Relaxed structures: amorphous Ti50Ta30Zr20 oxide

A learned potential made each cell by melting and quenching, and DFT then relaxed it at 0 K.

A cell of the glass, with its volume free (O69Ta10Ti16Zr6), relaxed in r2SCAN+rVV10:
101
Lattice="10.8256 0 0 0 10.8256 0 0 0 10.8256" pbc="T T T"
O 4.106 3.933 0.127
O 5.384 8.309 0.152
O 8.255 8.417 0.17
O 4.293 10.674 0.424
O 10.438 6.678 0.496
Ti 6.876 7.293 0.625
O 7.779 3.698 0.813
O 10.292 3.913 0.831
Ti 6.213 0.764 0.908
O 2.238 2.112 1.076
O 0.238 9.448 1.086
Ta 1.28 0.2 1.164
O 5.84 5.547 1.181
O 7.799 1.181 1.538
O 10.762 1.367 1.642
O 4.986 1.908 1.873
Ti 0.831 3.034 1.875
Zr 4.5 9.168 1.937
O 8.184 6.417 1.981
Ti 10.053 5.61 2.067
O 3.421 7.499 2.257
O 6.162 10.32 2.313
O 2.552 10.355 2.427
O 0.942 4.906 2.492
O 6.336 7.741 2.503
O 8.773 9.403 2.742
Zr 8.043 2.816 2.807
Ti 6.299 5.779 3.059
O 6.326 3.931 3.214
O 3.406 3.877 3.333
O 9.255 4.377 3.306
O 10.164 7.11 3.277
Ti 8.19 7.853 3.44
Ti 7.744 10.703 3.514
O 9.177 1.211 3.555
Ta 4.752 2.564 3.638
O 0.846 2.778 3.722
O 6.563 1.523 3.888
O 4.873 6.085 4.089
Ta 3.425 7.31 4.143
O 4.157 9.149 4.091
Ti 1.884 4.244 4.212
O 3.571 1.214 4.268
O 1.673 8.584 4.296
O 1.866 6.139 4.516
O 7.647 6.182 4.459
Ta 2.528 10.459 4.546
O 7.084 9.015 4.565
O 0.794 0.293 4.809
Ta 0.256 7.393 4.969
O 8.259 2.964 5.188
Ti 8.722 4.887 5.293
Zr 10.014 1.365 5.414
O 8.091 0.3 5.475
O 5.309 2.986 5.531
O 9.621 8.491 5.482
O 10.318 5.715 5.618
Ta 6.734 1.852 5.939
O 2.328 3.789 5.945
O 5.623 0.292 6.083
O 3.614 7.324 6.143
Ti 6.57 9.611 6.27
O 10.561 3.079 6.431
O 2.872 10.062 6.353
O 0.918 8.014 6.803
O 7.826 4.992 6.853
Ti 2.752 8.444 7.178
O 9.996 0.353 7.358
Ta 1.308 3.322 7.457
O 5.488 8.904 7.53
O 1.484 1.416 7.598
Zr 9.937 8.825 7.563
O 7.929 9.664 7.611
O 7.386 1.632 7.748
O 8.819 7.287 8.019
O 1.598 5.16 8.315
Ti 8.203 5.672 8.484
O 4.181 0.583 8.832
Ta 8.119 0.292 8.862
Ti 0.249 1.009 8.867
O 2.924 3.106 8.873
O 3.149 8.483 8.93
O 5.086 5.187 9.018
O 0.181 2.861 9.16
O 7.674 3.826 9.22
O 9.837 5.089 9.251
O 0.259 7.869 9.252
Zr 4.775 9.601 9.321
O 9.792 9.965 9.42
Ta 3.322 4.88 9.507
Ti 0.574 6.155 9.734
O 9.2 1.53 9.869
O 7.181 6.093 10.022
O 6.738 10.624 10.019
O 1.528 0.353 10.104
Ti 9.244 3.416 10.144
Zr 3.773 1.79 10.337
O 5.824 2.273 10.384
Ta 6.185 4.26 10.571
O 2.179 5.959 10.604
Ti 10.027 8.516 10.781

A cell of the glass, with its volume free (O71Ta10Ti16Zr7), relaxed in r2SCAN+rVV10:
104
Lattice="10.7794 0 0 0 10.7794 0 0 0 10.7794" pbc="T T T"
O 6.381 1.699 0.147
O 3.943 7.844 0.202
O 8.611 7.854 0.211
O 0.707 7.533 0.319
Ta 8.963 3.486 0.57
O 9.347 5.532 0.696
O 3.123 2.75 0.751
Ta 4.677 1.494 0.916
O 6.269 6.907 0.869
O 4.37 5.338 1.036
O 4.048 10.468 1.023
O 0.065 3.41 1.075
Ti 7.185 8.535 1.331
O 7.955 10.426 1.411
Zr 10.063 7.393 1.607
O 10.554 9.561 1.648
O 7.6 3.768 1.729
O 9.169 1.78 2.042
Ta 4.544 7.186 1.982
O 5.105 2.971 2.25
O 5.68 8.808 2.408
O 5.708 0.72 2.543
Ta 3.628 4.165 2.582
O 2.776 6.126 2.575
Ta 9.502 10.581 2.693
O 8.544 8.523 2.789
O 2.026 3.359 3.02
Ti 4.485 10.208 2.994
Zr 10.738 2.861 3.14
O 3.337 8.464 3.131
O 3.04 0.677 3.257
Zr 7.139 2.405 3.252
O 5.442 6.427 3.439
O 0.339 7.579 3.436
O 0.325 0.858 3.469
Ti 2.068 7.282 3.816
O 8.758 6.325 3.892
O 10.75 4.768 4.006
O 8.02 0.586 4.1
O 8.958 3.058 4.227
O 6.969 4.337 4.327
O 4.255 4.435 4.287
O 9.828 9.744 4.539
Ti 9.39 7.878 4.648
Ta 1.937 0.869 4.722
O 5.919 2.128 4.836
Ti 8.758 4.803 4.913
O 4.667 10.18 4.873
Ti 5.755 5.529 4.991
O 0.934 2.572 5.201
O 2.14 6.135 5.245
Ti 0.965 4.373 5.547
O 1.752 9.996 5.521
O 5.89 7.548 5.713
Ta 8.388 10.524 5.783
Ti 5.176 1.08 5.929
O 3.278 1.554 5.962
O 10.434 7.178 6.034
O 8.205 8.571 5.971
O 7.597 5.773 6.322
O 6.566 10.588 6.342
O 10.082 4.503 6.391
Ti 4.98 8.958 6.356
O 4.762 5.419 6.585
O 3.32 8.052 6.562
O 9.45 0.648 6.98
O 2.086 4.47 7.025
Ta 3.087 6.05 7.084
Ti 7.1 7.253 7.342
Ti 2.107 9.523 7.437
O 5.154 2.189 7.501
O 8.042 3.077 7.47
O 4.045 10.378 7.543
Ti 10.469 7.486 7.771
O 1.715 0.556 7.883
O 0.313 9.24 7.893
Ti 3.419 1.53 8.058
Ti 9.465 4.012 8.098
O 1.483 6.879 8.135
O 5.722 8.515 8.051
O 8.637 7.726 8.321
O 6.795 0.538 8.749
Zr 10.632 0.719 8.822
Zr 6.676 2.592 8.84
O 10.746 2.993 8.821
O 9.938 5.794 8.765
O 2.682 2.908 8.867
O 3.881 6.103 8.925
O 6.768 6.295 9.056
O 2.704 8.932 9.138
Zr 4.563 9.64 9.603
O 9.355 10.187 9.645
O 4.174 0.932 9.72
O 5.462 3.986 9.75
O 8.194 4.266 9.699
Ti 8.504 6.31 9.864
O 8.733 1.884 10.121
Ti 5.266 5.661 10.131
Zr 2.239 6.967 10.089
Ta 7.781 0.125 10.289
O 0.905 1.273 10.408
Ta 1.586 3.11 10.405
O 1.736 4.995 10.404
O 6.415 9.442 10.575

A cell of the glass, with its volume free (O69Ta10Ti16Zr6), relaxed in r2SCAN+rVV10:
101
Lattice="10.789 0 0 0 10.789 0 0 0 10.789" pbc="T T T"
O 7.926 9.674 0.121
O 7.28 1.847 0.359
Ti 6.102 9.62 0.505
O 2.929 6.958 0.712
O 2.706 0.837 0.795
Zr 7.684 3.926 0.783
O 10.609 6.605 0.833
Ta 1.318 10.036 0.847
Zr 8.961 0.809 0.981
O 5.054 8.142 0.978
O 0.278 0.896 1.082
Zr 1.741 2.702 1.241
O 5.817 4.643 1.34
O 4.615 2.068 2.023
O 8.81 2.572 2.106
O 0.481 9.049 2.239
O 2.989 9.597 2.163
O 0.36 3.432 2.314
O 2.924 4.115 2.341
O 8.534 5.081 2.301
Ti 3.669 7.745 2.319
O 6.238 10.2 2.316
Ta 0.059 7.198 2.547
Ti 3.645 0.56 2.589
Ta 4.878 3.819 2.673
O 9.159 10.714 2.814
O 4.313 6.156 3.209
O 1.968 7.188 3.166
O 9.134 7.562 3.206
O 2.234 1.424 3.285
Ta 9.585 3.95 3.293
O 6.585 3.281 3.528
O 0.166 5.54 3.642
O 4.668 8.529 3.837
Zr 2.396 5.314 3.992
Ti 6.11 10.034 4.104
O 4.517 0.24 4.258
Ti 9.417 0.284 4.492
O 10.073 2.212 4.597
O 4.57 4.027 4.648
O 6.586 5.965 4.793
O 7.523 0.315 4.852
O 1.657 3.695 4.856
Ti 5.115 7.076 4.873
Ti 8.467 7.735 4.882
O 6.797 8.446 4.921
O 0.5 0.05 4.978
O 8.544 4.225 4.972
Ta 1.331 1.908 5.09
Ta 6.461 4.073 5.257
O 9.526 9.226 5.301
O 3.377 6.188 5.603
O 3.012 1.44 5.947
O 2.414 9.372 5.891
O 8.936 6.629 6.146
Ti 0.529 9.269 6.175
Ta 3.772 10.57 6.213
O 7.112 2.585 6.316
O 5.711 10.236 6.346
O 0.629 7.463 6.4
Zr 9.311 3.178 6.661
O 10.772 4.624 6.73
O 4.9 7.69 6.684
Ti 7.316 0.65 6.836
O 9.125 1.064 6.878
O 0.735 2.095 6.89
O 5.541 4.899 7.083
Ti 10.325 6.321 7.284
Ta 3.792 5.89 7.492
Ti 6.181 8.667 7.715
O 2.656 4.469 7.76
O 8.258 4.638 7.788
O 7.778 9.73 7.775
O 10.727 9.914 7.758
O 7.064 7.163 8.001
O 3.773 10.574 8.067
Ti 10.697 1.041 8.407
O 6.491 1.181 8.373
O 2.803 7.239 8.472
O 10.172 2.845 8.633
Ti 1.02 3.872 8.564
Ta 6.789 5.373 8.693
O 9.549 7.315 8.818
O 0.328 5.508 8.995
O 4.879 6.124 9.236
O 1.495 0.867 9.26
Zr 9.237 9.248 9.267
O 5.446 8.777 9.395
O 4.07 2.184 9.549
Ti 3.295 0.569 9.67
O 9.46 0.554 9.691
O 6.432 3.727 9.7
Ti 5.886 1.929 9.839
Ta 3.802 7.724 10.038
O 1.592 3.502 10.236
Ti 9.704 5.809 10.231
O 7.766 5.879 10.328
O 2.809 9.406 10.313
O 0.094 9.264 10.472
O 5.16 0.222 10.666
O 9.52 4.128 10.708

A cell of the glass, with its volume free (O66Ta8Ti16Zr7), relaxed in r2SCAN+rVV10:
97
Lattice="10.4413 0 0 0 10.4413 0 0 0 10.4413" pbc="T T T"
Ti 8.552 0.362 0.081
O 1.446 10.107 0.133
O 10.385 3.217 0.294
O 7.361 7.228 0.349
O 2.639 3.277 0.382
O 9.662 6.171 0.412
O 4.268 5.482 0.601
Ti 6.48 3.328 0.938
O 9.862 8.898 0.938
Ti 6.047 8.739 0.957
O 1.575 5.769 1.197
O 7.351 9.922 1.216
O 9.989 0.916 1.32
O 7.723 2.092 1.262
O 4.41 9.708 1.423
O 2.202 8.408 1.534
O 1.835 1.406 1.828
Ta 8.188 5.875 1.752
O 6.496 4.985 2.011
O 4.872 3.144 2.131
Ta 0.823 9.888 2.065
Ti 3.108 2.763 2.377
O 5.52 7.655 2.445
O 9.01 4.34 2.462
Ti 1.455 6.876 2.633
Zr 9.336 2.359 2.727
Zr 4.585 5.532 2.653
Ti 3.668 8.888 2.918
O 8.06 7.046 3.142
O 2.877 4.449 3.237
O 3.178 7.018 3.307
O 0.273 8.329 3.258
O 2.319 9.978 3.472
O 10.343 0.378 3.746
O 0.555 2.998 3.769
O 0.611 5.819 3.845
O 3.046 2.009 4.035
O 7.999 2.1 4.186
O 7.648 9.585 4.216
O 4.901 9.331 4.306
O 5.521 5.904 4.428
Zr 6.448 7.765 4.4
Ti 1.363 4.345 4.55
O 5.666 1.699 4.859
Zr 9.644 8.947 4.988
Ti 1.328 0.834 5.075
Ti 7.16 0.533 5.284
Ti 6.937 3.296 5.382
Ti 4.089 2.32 5.608
O 8.008 4.765 5.594
O 2.7 8.338 5.614
O 8.149 7.472 5.695
O 5.176 3.926 5.807
O 3.121 0.571 5.918
O 2.531 3.587 5.99
O 0.743 9.852 5.979
O 0.31 4.797 6.194
O 0.102 7.369 6.151
O 5.233 7.628 6.157
Ta 4.098 9.359 6.176
O 0.472 1.98 6.305
O 8.65 10.402 6.35
Ti 4.733 5.798 6.377
Ta 9.163 6.007 6.469
O 5.99 10.193 6.636
O 7.486 2.235 6.665
O 2.989 6.092 6.714
O 4.452 1.979 7.448
Zr 1.822 7.656 7.368
Ti 1.389 3.77 7.456
Zr 9.315 1.525 7.555
O 5.594 5.602 7.966
O 3.293 9.139 7.967
O 9.57 3.484 8.078
O 6.676 8.05 8.192
O 8.799 6.093 8.296
Ti 6.749 9.941 8.379
O 3.237 4.295 8.529
O 1.729 2.333 8.571
O 0.342 8.101 8.769
O 0.925 5.088 8.899
O 7.668 1.115 9.022
Ta 3.897 2.551 9.09
Ti 6.227 6.761 9.238
O 10.145 0.948 9.296
O 8.385 9.326 9.298
O 2.643 7.14 9.364
O 5.477 10.004 9.571
Ta 9.569 4.521 9.668
O 3.247 0.953 9.905
O 5.532 2.894 9.923
Ti 9.472 7.933 9.912
Ta 2.638 5.41 10.111
O 4.954 7.754 10.138
Zr 3.338 9.234 10.062
Ta 1.251 1.63 10.377
O 7.748 4.482 10.357

A cell of the glass, with its volume free (O69Ta10Ti16Zr6), relaxed in r2SCAN+rVV10:
101
Lattice="10.7397 0 0 0 10.7397 0 0 0 10.7397" pbc="T T T"
Ti 8.758 6.826 0.073
Zr 3.993 9.495 0.2
O 2.94 5.043 0.32
O 10.717 1.853 0.398
O 6.813 2.472 0.514
Ti 6.821 4.285 0.646
O 2.238 10.2 0.65
O 1.397 7.079 0.887
O 4.648 7.636 0.871
Zr 0.231 10.649 0.869
O 5.171 0.14 1.075
O 9.616 7.903 1.094
O 4.271 2.41 1.422
O 7.973 5.69 1.401
O 8.854 3.348 1.451
O 9.069 0.184 1.936
Zr 3.588 4.176 2.057
O 5.638 4.719 2.243
O 10.476 5.63 2.248
Ta 0.494 7.475 2.529
O 0.491 9.414 2.518
Ti 4.77 1.145 2.729
O 1.809 3.645 2.783
Ta 9.166 4.513 2.894
O 1.288 0.979 3.086
O 6.488 1.308 3.146
O 2.446 8.178 3.16
Ta 8.01 0.122 3.419
O 3.813 10.512 3.474
O 7.018 9.316 3.594
Ti 2.041 10.048 3.605
O 10.119 3.066 3.685
O 5.015 7.211 3.819
O 9.643 7.731 3.766
O 7.489 4.221 3.898
O 3.724 5.27 3.856
O 4.063 2.502 3.989
Ti 5.77 5.421 3.961
Ta 1.142 2.562 4.11
O 1.271 6.409 4.082
Ti 3.203 7.013 4.408
O 9.444 10.253 4.638
O 7.155 6.587 4.732
O 8.145 1.56 4.93
O 9.69 5.423 4.885
Ti 8.873 7.151 5.216
Zr 6.033 8.441 5.195
O 1.583 10.078 5.319
Ti 7.196 3.133 5.444
O 5.483 4.193 5.438
O 1.421 4.013 5.518
O 2.334 1.794 5.681
O 3.893 8.3 5.719
Ta 0.651 5.754 5.809
Ta 4.191 2.602 5.912
O 10.657 1.974 6.008
Ta 9.428 0.597 6.135
O 5.984 10.173 6.128
O 5.969 1.98 6.317
O 2.49 6.401 6.316
O 7.932 8.397 6.343
O 10.521 7.365 6.543
O 8.17 3.589 6.815
Ti 2.359 0.12 6.874
O 4.069 0.84 7.03
O 5.612 7.474 7.228
O 3.332 3.564 7.342
O 10.68 4.788 7.382
O 10.161 10.048 7.395
O 8.063 0.647 7.495
Zr 1.173 2.996 7.49
Ta 3.597 7.526 7.547
O 8.179 6.06 7.643
O 2.28 9.099 7.689
Ta 5.956 0.366 7.794
Ti 7.346 7.643 7.984
O 1.499 1.09 8.08
Ti 8.982 4.49 8.187
Zr 0.332 8.385 8.322
O 4.108 5.889 8.556
O 6.973 9.556 8.66
O 9.939 2.815 8.794
O 6.285 1.895 8.895
O 1.724 6.986 8.887
Ti 8.778 10.131 8.865
O 9.02 8.154 8.99
O 1.684 4.185 9.181
Ti 3.548 4.178 9.274
O 4.207 8.242 9.266
O 4.764 10.733 9.377
O 3.841 2.509 9.732
O 8.1 4.184 9.838
O 10.64 9.756 9.83
O 6.89 7.059 9.919
O 10.183 5.864 10.017
O 8.505 0.619 10.154
Ti 5.095 6.729 10.159
Ti 1.291 5.849 10.254
Ti 5.257 1.592 10.441
O 5.379 4.773 10.38
Ta 9.052 2.402 10.475

A cell of the glass, with its volume free (O69Ta10Ti16Zr6), relaxed in r2SCAN+rVV10:
101
Lattice="10.8563 0 0 0 10.8563 0 0 0 10.8563" pbc="T T T"
Ta 3.028 3.084 0.142
O 2.02 4.71 0.073
Ta 9.282 4.902 0.209
O 7.456 4.761 0.34
O 9.606 6.838 0.295
Ti 2.701 6.349 0.413
Ti 5.752 1.257 0.462
O 9.385 2.876 0.49
O 7.526 8.963 0.503
O 1.379 7.269 1.315
Ti 10.612 8.056 1.294
Zr 5.805 4.888 1.512
O 4.004 5.892 1.499
Ti 5.994 8.427 1.472
O 6.322 2.59 1.63
O 0.346 9.817 1.558
O 2.552 10.755 1.645
O 8.501 0.047 1.725
O 5.521 10.804 1.657
Ti 9.589 1.61 1.848
O 6.445 6.758 1.815
O 0.514 1.549 2.036
O 3.191 2.911 1.974
O 10.022 4.998 1.984
O 9.551 8.271 2.792
O 4.511 8.707 2.78
Ti 0.976 0.046 3.032
Zr 3.98 10.712 3.039
O 8.894 2.67 3.257
O 6.832 8.863 3.396
O 6.24 4.275 3.464
Ta 8.545 9.702 3.49
Ta 6.551 2.252 3.569
O 10.021 0.257 3.7
O 1.068 3.534 3.748
O 4.807 1.69 3.846
Ti 2.65 2.861 3.846
Zr 10.284 4.735 3.915
O 7.468 0.635 4.045
O 2.337 0.956 3.974
O 1.421 9.239 3.999
O 3.603 4.427 4.284
O 8.509 5.623 4.435
O 0.584 6.356 4.486
Ti 5.349 8.354 4.49
O 3.526 7.37 4.784
O 5.835 6.482 5.039
O 4.321 9.918 4.972
Ta 1.678 7.762 5.053
Zr 9.153 1.587 5.205
O 7.171 2.924 5.3
Ta 7.063 4.934 5.292
O 8.737 9.337 5.309
Ti 4.125 5.623 5.432
O 9.794 3.436 5.699
O 0.068 0.775 5.975
O 2.282 2.806 6.054
O 6.244 9.023 6.052
O 5.126 4.542 6.649
O 8.11 0.58 6.676
O 2.787 5.824 6.694
O 1.526 8.384 6.788
Ti 4.638 10.108 6.88
O 7.784 4.962 6.997
O 3.077 0.239 7.06
O 0.349 5.176 7.123
Ta 7.902 9.401 7.136
Ta 1.394 1.113 7.16
Ta 1.941 4.197 7.274
O 9.261 8.192 7.626
Zr 9.532 4.273 7.724
O 5.872 0.221 7.775
O 4.11 8.587 7.831
O 0.771 2.78 8.055
Ti 7.398 1.224 8.365
O 6.744 8.435 8.448
O 9.06 2.333 8.469
O 6.411 2.856 8.576
O 3.27 3.77 8.647
Ta 5.205 4.248 8.616
Ti 2.226 8.021 8.553
O 0.686 0.396 8.721
O 8.401 10.405 8.783
O 5.837 5.938 8.997
O 8.972 5.785 9.103
O 0.707 7.093 9.07
Ti 5.265 7.715 9.123
Ti 9.827 7.433 9.227
O 3.317 6.808 9.514
Ti 10.501 2.241 9.746
O 10.524 4.126 9.712
O 2.168 9.313 9.754
O 7.188 0.869 10.277
O 10.1 9.031 10.393
O 4.168 1.517 10.506
O 1.506 2.011 10.507
O 4.799 4.032 10.616
Ti 8.576 10.223 10.698
O 10.098 0.7 10.779
O 5.02 8.364 10.784
Zr 1.238 10.728 10.796
